Relaxed point defects in AlGa4N5 (I-4)

Each is one defect in a periodic cell, named by the atoms that it adds and removes. Nearby atoms may have rearranged, and its site needn't be the most stable one. Unless it was free, the lattice is the bulk crystal's, which may come from another functional.

One interstitial N atom (Al8Ga32N41, charge +3), loosely relaxed in r2SCAN+rVV10:
81
Lattice="-7.0562 7.0562 0 -7.0562 -7.0562 0 -7.0562 0 8.9276" pbc="T T T"
Al -7.067 7.034 0
N -8.468 -6.415 1.079
N -7.596 -3.723 1.124
N -6.517 -3.345 1.104
N -12.761 -0.683 1.092
N -5.642 -0.643 1.075
N -8.407 0.681 1.094
N -4.203 2.174 1.135
N -7.054 3.526 1.113
N -9.906 4.876 1.134
N -9.937 -2.12 1.156
N -11.232 2.117 1.151
Al -10.614 -3.519 2.235
Ga -13.416 -2.124 2.24
Ga -9.169 -0.679 2.231
Ga -12.004 0.676 2.23
Ga -4.912 0.789 2.249
Ga -7.753 2.12 2.241
Al -10.557 3.511 2.232
Ga -9.201 6.26 2.248
Ga -7.972 -5.309 2.505
Ga -6.148 -1.758 2.492
N -9.238 -4.209 3.344
N -11.965 -2.838 3.319
N -10.586 0 3.346
N -9.202 2.837 3.318
N -11.935 4.205 3.336
N -14.805 -1.386 3.386
N -7.737 -1.355 3.388
N -3.526 -0.002 3.358
N -13.431 1.347 3.393
N -6.362 1.381 3.388
Ga -9.918 -5.656 4.526
Ga -12.697 -4.224 4.462
Ga -8.457 -2.811 4.476
Ga -11.29 -1.421 4.461
Al -14.095 -0.056 4.503
Al -7.072 0.047 4.5
Ga -9.88 1.418 4.459
Ga -12.712 2.806 4.474
Ga -8.473 4.22 4.462
Ga -11.254 5.651 4.519
N -5.686 -0.694 5.535
N -15.48 0.689 5.535
N -11.283 -4.9 5.63
N -14.112 -3.529 5.584
N -9.877 -2.133 5.587
N -12.719 -0.705 5.565
N -8.447 0.703 5.561
N -11.289 2.13 5.586
N -14.111 3.526 5.573
N -9.887 4.897 5.628
Al -10.524 -3.513 6.645
Al -10.644 3.508 6.645
Ga -12.004 -6.384 6.661
Ga -13.4 -2.123 6.68
Ga -16.219 -0.677 6.66
Ga -9.16 -0.704 6.69
Ga -12.005 0.701 6.692
Ga -14.805 2.107 6.695
Ga -7.768 2.119 6.678
Ga -13.419 4.944 6.696
N -11.919 -2.827 7.742
N -9.244 2.826 7.747
N -13.433 -5.686 7.843
N -14.791 -1.376 7.845
N -7.745 -1.377 7.838
N -17.639 -0.002 7.803
N -10.581 -0.001 7.802
N -13.42 1.374 7.839
N -16.255 2.837 7.768
N -11.967 4.217 7.769
Ga -12.329 -4.411 8.655
Ga -15.893 -2.651 8.665
Ga -18.43 -1.389 8.909
Ga -11.258 -1.411 8.919
Al -14.103 0.018 8.927
Ga -16.852 1.385 8.91
Ga -9.908 1.407 8.922
Ga -12.705 2.825 8.915
Ga -15.517 4.227 8.915

One interstitial N atom (Al8Ga32N41, charge -1), loosely relaxed in r2SCAN+rVV10:
81
Lattice="-7.0562 7.0562 0 -7.0562 -7.0562 0 -7.0562 0 8.9276" pbc="T T T"
Ga -5.619 -4.254 0.03
Ga -8.428 -2.845 0
Ga -4.258 -1.405 0.012
Al -7.068 0.003 0.006
Ga -9.867 1.426 0.019
Ga -2.882 1.442 0
Ga -5.686 2.859 0.007
Ga -8.515 4.253 0.008
Al -7.083 7.036 0.06
N -12.768 -1.252 0.557
N -8.538 -6.329 1.079
N -7.03 -3.536 1.139
N -9.837 -2.18 1.149
N -5.698 -0.675 1.098
N -8.446 0.661 1.096
N -7.144 3.48 1.133
N -11.213 2.217 1.173
N -4.267 2.176 1.153
N -9.923 4.946 1.166
N -13.105 -0.227 1.617
Ga -7.774 -4.96 2.242
Al -10.607 -3.517 2.226
Ga -13.452 -2.109 2.227
Ga -9.164 -0.724 2.238
Ga -4.974 0.727 2.242
Ga -9.189 6.381 2.249
Ga -6.348 -2.105 2.256
Ga -7.804 2.085 2.251
Al -10.569 3.583 2.265
Ga -11.943 0.918 2.406
N -9.232 -4.193 3.323
N -11.991 -2.83 3.303
N -9.22 2.845 3.345
N -11.959 4.247 3.349
N -14.866 -1.388 3.421
N -7.742 -1.377 3.402
N -10.546 0.011 3.379
N -3.56 0.027 3.372
N -6.397 1.375 3.401
N -13.461 1.506 3.498
Ga -11.329 -1.409 4.445
Al -14.123 0.02 4.436
Ga -9.894 -5.613 4.477
Ga -12.707 -4.232 4.463
Ga -8.501 -2.81 4.483
Al -7.061 -0.006 4.495
Ga -9.853 1.422 4.495
Ga -12.717 2.903 4.544
Ga -8.493 4.239 4.486
Ga -11.302 5.665 4.502
N -12.761 -0.677 5.534
N -15.495 0.707 5.538
N -11.292 -4.897 5.628
N -14.12 -3.534 5.595
N -9.95 -2.143 5.602
N -5.689 -0.674 5.589
N -8.432 0.683 5.574
N -11.269 2.134 5.601
N -14.149 3.585 5.636
N -9.907 4.911 5.632
Ga -12.006 -6.348 6.734
Al -10.606 -3.519 6.703
Ga -13.4 -2.107 6.693
Ga -16.187 -0.696 6.673
Ga -9.226 -0.705 6.693
Ga -12.05 0.725 6.687
Ga -14.848 2.129 6.704
Ga -7.745 2.09 6.726
Al -10.564 3.49 6.665
Ga -13.431 4.99 6.784
N -11.944 4.116 7.69
N -11.974 -2.839 7.795
N -14.785 -1.381 7.844
N -7.85 -1.354 7.838
N -17.586 0.018 7.793
N -10.642 0.02 7.805
N -13.464 1.384 7.848
N -9.197 2.84 7.778
N -16.294 2.851 7.784
N -13.421 -5.688 7.886
Ga -18.179 -1.533 8.784

One interstitial N atom (Al8Ga32N41, charge -3), loosely relaxed in r2SCAN+rVV10:
81
Lattice="-7.0562 7.0562 0 -7.0562 -7.0562 0 -7.0562 0 8.9276" pbc="T T T"
Ga -5.627 -4.249 0.007
Ga -9.885 1.441 0.009
Ga -8.46 4.328 0.094
Al -7.097 6.937 0.107
N -8.452 -6.092 1.064
N -7 -3.455 1.122
N -9.847 -2.189 1.146
N -12.487 -0.624 1.073
N -5.725 -0.617 1.084
N -8.48 0.637 1.086
N -4.2 2.163 1.145
N -7.002 3.275 1.118
N -7.778 5.65 1.141
N -3.122 -2.186 1.155
N -11.266 2.155 1.163
Ga -7.756 -4.861 2.247
Al -10.592 -3.526 2.23
Ga -13.498 -2.086 2.177
Ga -6.317 -2.058 2.245
Ga -9.176 -0.738 2.244
Ga -11.965 0.713 2.241
Ga -4.93 0.734 2.228
Al -10.631 3.53 2.245
Ga -9.087 6.329 2.185
Ga -7.768 2.038 2.251
N -9.212 -4.163 3.349
N -11.984 -2.843 3.297
N -3.491 0.022 3.326
N -9.217 2.847 3.313
N -7.733 -1.366 3.406
N -10.557 0.002 3.386
N -13.415 1.39 3.386
N -6.355 1.35 3.416
N -11.983 4.22 3.362
N -14.788 -1.376 3.67
Ga -11.323 -1.43 4.442
Ga -11.255 5.664 4.44
Ga -9.865 -5.62 4.461
Ga -12.692 -4.233 4.457
Ga -8.48 -2.798 4.496
Al -14.1 0.035 4.521
Al -7.042 -0.001 4.497
Ga -9.865 1.438 4.47
Ga -12.697 2.816 4.474
Ga -8.476 4.217 4.509
N -5.626 -0.668 5.524
N -8.435 0.717 5.531
N -11.263 -4.897 5.619
N -14.102 -3.572 5.607
N -9.938 -2.146 5.598
N -12.7 -0.662 5.569
N -15.485 0.751 5.573
N -11.262 2.163 5.616
N -14.104 3.521 5.572
N -9.921 4.915 5.627
Ga -12.005 -6.344 6.714
Al -10.587 -3.513 6.709
Ga -13.413 -2.107 6.664
Ga -16.201 -0.689 6.658
Ga -9.177 -0.698 6.657
Ga -11.986 0.718 6.698
Ga -7.739 2.074 6.735
Ga -14.84 2.16 6.733
Al -10.588 3.546 6.692
Ga -13.373 4.959 6.655
N -7.723 -1.352 7.6
N -11.998 -2.844 7.747
N -9.195 2.884 7.736
N -14.791 -1.364 7.823
N -17.596 0.019 7.776
N -10.579 0.025 7.814
N -13.428 1.364 7.807
N -16.272 2.885 7.81
N -11.952 4.208 7.78
N -13.42 -5.714 7.885
Ga -15.494 -2.824 8.916
Ga -18.275 -1.413 8.913
Ga -11.362 -1.405 8.91
Al -14.141 0.027 8.918
Ga -9.865 1.476 8.921
Ga -12.681 2.785 8.921

One interstitial N atom (Al8Ga32N41, charge +2, atomic moments summing to 0.8 μB), loosely relaxed in r2SCAN+rVV10:
81
Lattice="-7.0562 7.0562 0 -7.0562 -7.0562 0 -7.0562 0 8.9276" pbc="T T T"
Al -7.034 0.015 0.003
Al -0.024 -0.023 0.002
N -8.497 -6.46 1.071
N -7.623 -3.727 1.116
N -6.482 -3.328 1.097
N -12.774 -0.678 1.094
N -5.615 -0.599 1.073
N -8.394 0.675 1.096
N -4.198 2.188 1.134
N -7.055 3.526 1.114
N -9.912 4.863 1.134
N -9.985 -2.091 1.161
N -11.184 2.087 1.158
Al -10.615 -3.504 2.234
Ga -13.418 -2.12 2.241
Ga -9.172 -0.683 2.231
Ga -12.001 0.678 2.23
Ga -4.909 0.795 2.246
Ga -7.752 2.116 2.243
Al -10.556 3.498 2.233
Ga -9.203 6.259 2.244
Ga -7.946 -5.251 2.402
Ga -6.165 -1.799 2.41
N -9.239 -4.213 3.331
N -11.973 -2.837 3.327
N -9.197 2.835 3.326
N -11.934 4.212 3.327
N -14.808 -1.391 3.389
N -7.729 -1.361 3.374
N -10.585 -0.001 3.358
N -3.527 -0.002 3.357
N -13.439 1.356 3.374
N -6.36 1.386 3.391
Ga -9.905 -5.652 4.507
Ga -12.699 -4.224 4.472
Ga -8.459 -2.817 4.455
Ga -11.296 -1.421 4.469
Al -14.104 -0.042 4.486
Al -7.067 0.036 4.488
Ga -9.876 1.417 4.468
Ga -12.711 2.81 4.453
Ga -8.472 4.22 4.472
Ga -11.264 5.649 4.507
N -5.686 -0.69 5.538
N -15.482 0.686 5.538
N -11.279 -4.902 5.625
N -14.112 -3.53 5.598
N -9.879 -2.143 5.587
N -12.733 -0.702 5.563
N -8.438 0.698 5.562
N -11.289 2.139 5.587
N -14.111 3.526 5.562
N -9.89 4.898 5.626
Ga -12.003 -6.373 6.671
Al -10.532 -3.522 6.656
Ga -13.402 -2.124 6.702
Ga -16.219 -0.69 6.672
Ga -9.162 -0.71 6.685
Ga -12.007 0.705 6.686
Ga -14.804 2.107 6.687
Ga -7.767 2.118 6.7
Al -10.634 3.515 6.658
Ga -13.42 4.943 6.688
N -11.92 -2.838 7.752
N -7.746 -1.382 7.833
N -17.638 -0.002 7.801
N -10.584 -0.003 7.792
N -13.42 1.378 7.836
N -16.249 2.832 7.766
N -9.245 2.831 7.755
N -11.974 4.22 7.767
N -13.427 -5.682 7.859
N -14.795 -1.381 7.862
Ga -12.365 -4.39 8.744
Ga -15.847 -2.681 8.759
Ga -18.433 -1.384 8.913
Ga -11.263 -1.412 8.919
Ga -16.846 1.378 8.913
Ga -9.906 1.404 8.919
Ga -12.702 2.827 8.915
Ga -15.523 4.224 8.915

One interstitial N atom (Al8Ga32N41, charge -2, atomic moments summing to 0.8 μB), loosely relaxed in r2SCAN+rVV10:
81
Lattice="-7.0562 7.0562 0 -7.0562 -7.0562 0 -7.0562 0 8.9276" pbc="T T T"
Ga -5.627 -4.258 0.004
Ga -9.88 1.447 0.004
Ga -2.812 1.436 0.003
Ga -5.636 2.83 0.001
Ga -8.515 4.36 0.028
Al -7.037 6.93 0.043
N -8.442 -6.222 1.075
N -7.016 -3.499 1.125
N -12.486 -0.628 1.074
N -5.723 -0.64 1.088
N -8.46 0.677 1.089
N -4.208 2.164 1.145
N -7.034 3.422 1.113
N -7.776 5.684 1.132
N -9.843 -2.174 1.152
N -11.264 2.154 1.158
N -10.152 4.87 1.155
Ga -7.751 -4.919 2.247
Al -10.588 -3.519 2.231
Ga -6.33 -2.083 2.245
Ga -13.456 -2.021 2.227
Ga -9.163 -0.715 2.243
Ga -11.955 0.718 2.242
Ga -4.939 0.725 2.228
Ga -7.775 2.104 2.241
Al -10.633 3.523 2.246
Ga -9.135 6.272 2.246
N -9.206 -4.187 3.328
N -11.976 -2.83 3.305
N -3.511 0.012 3.34
N -9.221 2.862 3.319
N -7.733 -1.369 3.399
N -10.553 0.009 3.385
N -13.409 1.372 3.388
N -6.367 1.378 3.389
N -11.983 4.211 3.356
N -14.796 -1.376 3.65
Ga -9.867 -5.625 4.463
Ga -12.693 -4.227 4.455
Ga -8.479 -2.808 4.479
Ga -11.312 -1.417 4.454
Al -14.101 0.033 4.531
Al -7.044 0.01 4.475
Ga -9.864 1.442 4.472
Ga -12.694 2.807 4.474
Ga -8.477 4.214 4.526
Ga -11.269 5.648 4.453
N -5.637 -0.662 5.517
N -8.43 0.719 5.528
N -11.265 -4.897 5.609
N -14.1 -3.566 5.612
N -9.93 -2.151 5.592
N -12.705 -0.661 5.578
N -15.487 0.744 5.576
N -11.262 2.16 5.622
N -14.106 3.514 5.563
N -9.918 4.911 5.638
Ga -9.177 -0.696 6.639
Ga -13.372 4.952 6.635
Ga -11.995 -6.344 6.7
Al -10.594 -3.516 6.697
Ga -13.409 -2.107 6.677
Ga -16.202 -0.691 6.67
Ga -11.993 0.725 6.712
Ga -7.739 2.073 6.733
Ga -14.839 2.158 6.731
Al -10.581 3.535 6.705
N -7.724 -1.365 7.597
N -11.994 -2.851 7.755
N -14.79 -1.367 7.835
N -17.596 0.025 7.78
N -10.58 0.009 7.811
N -13.431 1.387 7.836
N -16.278 2.888 7.799
N -9.193 2.858 7.765
N -11.949 4.221 7.775
N -13.412 -5.718 7.873
Ga -15.495 -2.828 8.924
Ga -18.261 -1.412 8.909
Ga -11.366 -1.411 8.911
Al -14.136 0.025 8.926

One interstitial Ga atom (Al8Ga33N40, charge +3), loosely relaxed in r2SCAN+rVV10:
81
Lattice="-7.0562 7.0562 0 -7.0562 -7.0562 0 -7.0562 0 8.9276" pbc="T T T"
N -12.702 -0.651 1.047
N -8.457 0.627 1.049
N -8.418 -6.312 1.05
N -7.049 -3.508 1.103
N -9.906 -2.167 1.136
N -5.671 -0.683 1.087
N -11.292 2.132 1.119
N -7.081 3.536 1.138
N -4.22 2.151 1.153
N -9.869 4.893 1.18
Ga -7.739 -4.903 2.234
Al -10.538 -3.551 2.229
Ga -6.384 -2.09 2.233
Ga -13.115 -2.046 2.209
Ga -9.187 -0.754 2.232
Ga -12.001 0.722 2.232
Ga -4.955 0.712 2.224
Ga -7.715 1.864 2.232
Al -10.787 3.478 2.229
Ga -8.422 4.273 2.249
Ga -9.246 6.614 2.227
N -9.185 -4.221 3.322
N -11.894 -2.863 3.348
N -10.582 0.012 3.34
N -9.209 2.883 3.283
N -12.018 4.226 3.341
N -14.802 -1.41 3.356
N -7.757 -1.37 3.385
N -3.564 0.032 3.384
N -13.43 1.366 3.369
N -6.351 1.357 3.408
Ga -9.873 -5.605 4.495
Ga -12.681 -4.246 4.472
Ga -8.475 -2.819 4.469
Ga -11.263 -1.406 4.492
Al -14.097 0.009 4.47
Al -7.059 -0.023 4.485
Ga -9.896 1.392 4.492
Ga -12.723 2.807 4.48
Ga -11.318 5.641 4.472
Ga -8.486 4.232 4.74
N -12.732 -0.691 5.539
N -15.49 0.66 5.527
N -8.434 0.708 5.533
N -11.277 -4.904 5.613
N -14.068 -3.543 5.622
N -9.888 -2.145 5.624
N -5.677 -0.683 5.552
N -11.271 2.156 5.604
N -14.121 3.523 5.59
N -9.95 4.927 5.656
Ga -12.006 -6.345 6.689
Al -10.6 -3.53 6.673
Ga -13.372 -2.096 6.721
Ga -16.222 -0.685 6.716
Ga -9.171 -0.684 6.67
Ga -12.007 0.707 6.689
Ga -14.812 2.077 6.666
Ga -7.764 2.091 6.721
Al -10.615 3.52 6.717
Ga -13.386 4.947 6.672
N -16.277 2.8 7.735
N -13.423 -5.68 7.837
N -11.936 -2.84 7.796
N -14.792 -1.387 7.827
N -7.725 -1.341 7.806
N -17.642 0.01 7.802
N -10.577 0.005 7.813
N -13.433 1.375 7.847
N -9.211 2.855 7.762
N -11.986 4.209 7.795
Ga -15.534 4.236 8.666
Al -14.103 -7.041 8.913
Ga -12.715 -4.236 8.902
Ga -15.531 -2.818 8.913
Ga -18.317 -1.419 8.893
Ga -11.322 -1.394 8.903
Al -14.107 -0.027 8.904
Ga -16.947 1.41 8.918
Ga -9.886 1.452 8.899
Ga -12.664 2.791 8.9

One interstitial Ga atom (Al8Ga33N40, charge +1), loosely relaxed in r2SCAN+rVV10:
81
Lattice="-7.0562 7.0562 0 -7.0562 -7.0562 0 -7.0562 0 8.9276" pbc="T T T"
Ga -2.742 1.459 0.002
Ga -8.506 4.236 0.028
N -8.068 -5.926 0.775
N -6.97 -3.351 1.046
N -9.902 -2.148 1.134
N -12.838 -0.712 1.112
N -5.677 -0.625 1.061
N -8.454 0.674 1.075
N -11.326 2.063 1.126
N -4.178 2.151 1.146
N -7.065 3.494 1.119
N -10.105 4.703 1.06
Ga -7.678 -4.678 2.174
Al -10.523 -3.549 2.221
Ga -6.318 -2.015 2.233
Ga -2.687 -0.901 2.19
Ga -9.161 -0.719 2.226
Ga -14.721 -0.173 2.158
Ga -11.967 0.656 2.231
Ga -5.033 0.779 2.22
Ga -7.816 2.092 2.235
Al -10.679 3.408 2.235
Ga -13.274 -2.31 2.279
N -9.148 -4.219 3.293
N -13.491 1.286 3.335
N -9.247 2.842 3.308
N -12.015 4.16 3.32
N -11.841 -2.907 3.352
N -7.742 -1.369 3.383
N -10.579 -0.02 3.358
N -3.762 -0.01 3.445
N -6.424 1.403 3.395
N -14.429 -1.502 3.6
Ga -9.833 -5.675 4.407
Ga -12.669 -4.26 4.489
Ga -8.469 -2.812 4.47
Ga -11.261 -1.44 4.493
Al -7.078 0.005 4.48
Ga -9.881 1.411 4.479
Ga -12.727 2.782 4.484
Ga -8.465 4.218 4.457
Ga -11.39 5.565 4.524
Al -14.011 -0.034 4.647
N -15.482 0.664 5.545
N -11.192 -4.917 5.563
N -14.104 -3.541 5.571
N -9.866 -2.157 5.625
N -12.616 -0.673 5.647
N -5.733 -0.718 5.579
N -8.453 0.684 5.56
N -11.285 2.145 5.607
N -14.13 3.498 5.583
N -9.909 4.903 5.578
Ga -11.93 -6.358 6.6
Al -10.561 -3.546 6.679
Ga -13.403 -2.125 6.678
Ga -16.232 -0.728 6.675
Ga -9.168 -0.712 6.703
Ga -14.839 2.095 6.713
Ga -7.761 2.123 6.677
Al -10.589 3.535 6.673
Ga -13.434 4.91 6.713
Ga -11.948 0.732 6.765
N -13.31 -5.634 7.68
N -11.963 -2.863 7.717
N -9.207 2.887 7.734
N -14.791 -1.354 7.803
N -17.648 -0.029 7.802
N -13.425 1.383 7.843
N -16.264 2.829 7.791
N -11.973 4.198 7.776
N -7.755 -1.389 7.859
N -10.532 0.011 7.87
Al -6.948 0.072 8.69
Ga -11.375 -1.435 8.849
Ga -12.69 -4.239 8.872
Ga -15.526 -2.781 8.876
Ga -18.357 -1.446 8.909
Al -14.131 0.01 8.909
Ga -16.948 1.398 8.914
Ga -12.686 2.799 8.921

One interstitial Ga atom (Al8Ga33N40, charge +2, atomic moments summing to 0.7 μB), relaxed in r2SCAN+rVV10:
81
Lattice="-7.0562 7.0562 0 -7.0562 -7.0562 0 -7.0562 0 8.9276" pbc="T T T"
N -8.461 0.621 1.046
N -8.412 -6.313 1.052
N -7.05 -3.508 1.105
N -9.904 -2.17 1.135
N -12.695 -0.653 1.051
N -5.68 -0.678 1.083
N -11.297 2.132 1.121
N -4.209 2.147 1.149
N -7.068 3.515 1.116
N -9.89 4.893 1.179
Ga -7.737 -4.907 2.236
Al -10.538 -3.554 2.226
Ga -6.382 -2.087 2.231
Ga -13.133 -2.048 2.216
Ga -9.188 -0.752 2.231
Ga -12 0.72 2.237
Ga -4.957 0.715 2.22
Ga -7.718 1.877 2.222
Al -10.785 3.482 2.229
Ga -8.41 4.28 2.249
Ga -9.242 6.603 2.229
N -9.182 -4.219 3.322
N -11.889 -2.867 3.345
N -10.582 0.006 3.343
N -9.226 2.879 3.283
N -12.019 4.231 3.342
N -14.8 -1.387 3.382
N -7.758 -1.372 3.386
N -3.568 0.039 3.382
N -13.424 1.375 3.377
N -6.357 1.352 3.405
Ga -9.874 -5.604 4.494
Ga -12.689 -4.245 4.464
Ga -8.474 -2.819 4.471
Ga -11.266 -1.412 4.49
Al -14.094 0.021 4.479
Al -7.059 -0.023 4.483
Ga -9.896 1.396 4.487
Ga -12.715 2.814 4.484
Ga -11.313 5.646 4.471
Ga -8.486 4.237 4.727
N -12.729 -0.69 5.54
N -15.49 0.67 5.532
N -8.436 0.702 5.533
N -11.283 -4.903 5.61
N -14.072 -3.547 5.624
N -9.889 -2.147 5.625
N -5.679 -0.683 5.552
N -11.269 2.156 5.609
N -14.118 3.527 5.592
N -9.951 4.931 5.659
Ga -12.006 -6.345 6.689
Al -10.604 -3.53 6.673
Ga -13.377 -2.097 6.715
Ga -16.222 -0.682 6.714
Ga -9.17 -0.688 6.673
Ga -12.002 0.705 6.689
Ga -14.812 2.084 6.672
Ga -7.763 2.086 6.719
Al -10.607 3.522 6.713
Ga -13.383 4.947 6.678
N -16.283 2.802 7.731
N -13.424 -5.684 7.84
N -11.944 -2.841 7.789
N -14.795 -1.387 7.826
N -7.725 -1.343 7.807
N -17.643 0.011 7.803
N -10.576 0.002 7.813
N -13.43 1.37 7.84
N -9.208 2.853 7.76
N -11.976 4.207 7.79
Ga -15.533 4.232 8.682
Al -14.1 -7.048 8.918
Ga -12.715 -4.236 8.902
Ga -15.53 -2.819 8.911
Ga -18.317 -1.421 8.895
Ga -11.324 -1.398 8.905
Al -14.111 -0.023 8.9
Ga -16.948 1.414 8.919
Ga -9.877 1.445 8.899
Ga -12.659 2.788 8.897

One interstitial Al atom (Al9Ga32N40, charge +3), loosely relaxed in r2SCAN+rVV10:
81
Lattice="-7.0562 7.0562 0 -7.0562 -7.0562 0 -7.0562 0 8.9276" pbc="T T T"
N -8.423 -6.306 1.041
N -12.702 -0.644 1.041
N -8.442 0.643 1.044
N -7.047 -3.502 1.095
N -9.901 -2.153 1.129
N -5.656 -0.679 1.081
N -11.285 2.142 1.111
N -4.228 2.168 1.148
N -7.114 3.57 1.163
N -9.822 4.886 1.202
Ga -7.742 -4.897 2.222
Al -10.54 -3.536 2.222
Ga -6.38 -2.084 2.223
Ga -13.132 -2.029 2.212
Ga -9.179 -0.738 2.221
Ga -11.998 0.73 2.221
Ga -4.948 0.722 2.217
Ga -7.707 1.887 2.225
Al -10.78 3.487 2.224
Al -8.424 4.273 2.238
Ga -9.239 6.607 2.213
N -9.184 -4.21 3.312
N -11.894 -2.844 3.34
N -14.814 -1.443 3.312
N -10.573 0.03 3.329
N -9.179 2.932 3.252
N -12.015 4.229 3.333
N -7.75 -1.359 3.376
N -3.555 0.037 3.372
N -13.433 1.364 3.356
N -6.346 1.369 3.399
Ga -9.869 -5.598 4.484
Ga -12.677 -4.232 4.465
Ga -8.47 -2.809 4.457
Ga -11.255 -1.388 4.485
Al -14.103 -0.001 4.45
Al -7.054 -0.01 4.477
Ga -9.887 1.419 4.471
Ga -12.724 2.807 4.47
Ga -11.313 5.647 4.464
Ga -8.48 4.24 4.717
N -12.732 -0.684 5.528
N -5.673 -0.674 5.543
N -15.487 0.661 5.515
N -8.432 0.725 5.521
N -11.272 -4.894 5.604
N -14.066 -3.529 5.615
N -9.881 -2.133 5.614
N -11.267 2.165 5.593
N -14.119 3.53 5.58
N -9.943 4.932 5.646
Ga -12.002 -6.336 6.681
Al -10.591 -3.52 6.665
Ga -13.364 -2.089 6.718
Ga -16.217 -0.681 6.71
Ga -9.168 -0.669 6.659
Ga -12.005 0.718 6.681
Ga -14.807 2.082 6.656
Ga -7.761 2.103 6.715
Al -10.615 3.53 6.71
Ga -13.384 4.956 6.663
N -16.269 2.812 7.728
N -13.419 -5.67 7.83
N -11.924 -2.832 7.793
N -14.786 -1.378 7.822
N -7.725 -1.332 7.798
N -17.637 0.019 7.795
N -10.574 0.011 7.809
N -13.431 1.388 7.844
N -9.21 2.866 7.756
N -11.987 4.22 7.791
Ga -15.524 4.244 8.669
Al -14.102 -7.031 8.904
Ga -12.71 -4.228 8.895
Ga -15.528 -2.808 8.907
Ga -18.315 -1.408 8.888
Ga -11.297 -1.396 8.908
Al -14.095 -0.021 8.898
Ga -16.938 1.419 8.91
Ga -9.893 1.466 8.892
Ga -12.683 2.814 8.906

One interstitial Al atom (Al9Ga32N40, charge +2, atomic moments summing to 0.7 μB), loosely relaxed in r2SCAN+rVV10:
81
Lattice="-7.0562 7.0562 0 -7.0562 -7.0562 0 -7.0562 0 8.9276" pbc="T T T"
N -8.42 -6.303 1.037
N -12.698 -0.642 1.039
N -8.445 0.636 1.039
N -7.047 -3.502 1.096
N -9.901 -2.156 1.13
N -5.66 -0.678 1.078
N -11.286 2.142 1.112
N -4.226 2.167 1.147
N -7.112 3.569 1.162
N -9.825 4.885 1.205
Ga -7.74 -4.9 2.222
Al -10.538 -3.538 2.221
Ga -6.379 -2.082 2.223
Ga -13.131 -2.031 2.213
Ga -9.179 -0.739 2.221
Ga -11.996 0.729 2.222
Ga -4.951 0.723 2.216
Ga -7.708 1.888 2.221
Al -10.78 3.489 2.223
Al -8.421 4.277 2.24
Ga -9.236 6.608 2.216
N -9.186 2.934 3.25
N -9.182 -4.21 3.312
N -11.886 -2.846 3.34
N -14.814 -1.439 3.318
N -10.571 0.03 3.33
N -12.016 4.23 3.333
N -7.751 -1.361 3.377
N -3.56 0.041 3.373
N -13.432 1.364 3.359
N -6.348 1.365 3.4
Al -14.103 -0.003 4.448
Ga -9.87 -5.597 4.484
Ga -12.679 -4.231 4.461
Ga -8.47 -2.809 4.459
Ga -11.254 -1.389 4.484
Al -7.054 -0.011 4.476
Ga -9.884 1.426 4.465
Ga -12.721 2.807 4.47
Ga -11.312 5.65 4.464
Ga -8.481 4.243 4.72
N -12.732 -0.684 5.527
N -5.676 -0.675 5.544
N -15.485 0.662 5.514
N -8.432 0.724 5.518
N -11.273 -4.893 5.605
N -14.065 -3.533 5.619
N -9.881 -2.133 5.616
N -11.265 2.166 5.595
N -14.118 3.53 5.58
N -9.949 4.934 5.652
Ga -12.002 -6.336 6.681
Al -10.592 -3.52 6.664
Ga -13.365 -2.088 6.716
Ga -16.216 -0.68 6.709
Ga -9.168 -0.668 6.66
Ga -12.004 0.717 6.681
Ga -14.807 2.083 6.657
Ga -7.761 2.101 6.715
Al -10.614 3.53 6.711
Ga -13.385 4.955 6.666
N -16.272 2.81 7.723
N -13.419 -5.671 7.831
N -11.925 -2.832 7.79
N -14.786 -1.378 7.823
N -7.725 -1.33 7.797
N -17.637 0.019 7.795
N -10.575 0.01 7.81
N -13.431 1.386 7.842
N -9.211 2.866 7.755
N -11.986 4.217 7.791
Ga -15.525 4.243 8.672
Al -14.1 -7.033 8.905
Ga -12.709 -4.227 8.895
Ga -15.528 -2.809 8.906
Ga -18.315 -1.409 8.888
Ga -11.294 -1.399 8.912
Al -14.096 -0.02 8.896
Ga -16.938 1.421 8.909
Ga -9.891 1.464 8.892
Ga -12.688 2.815 8.91
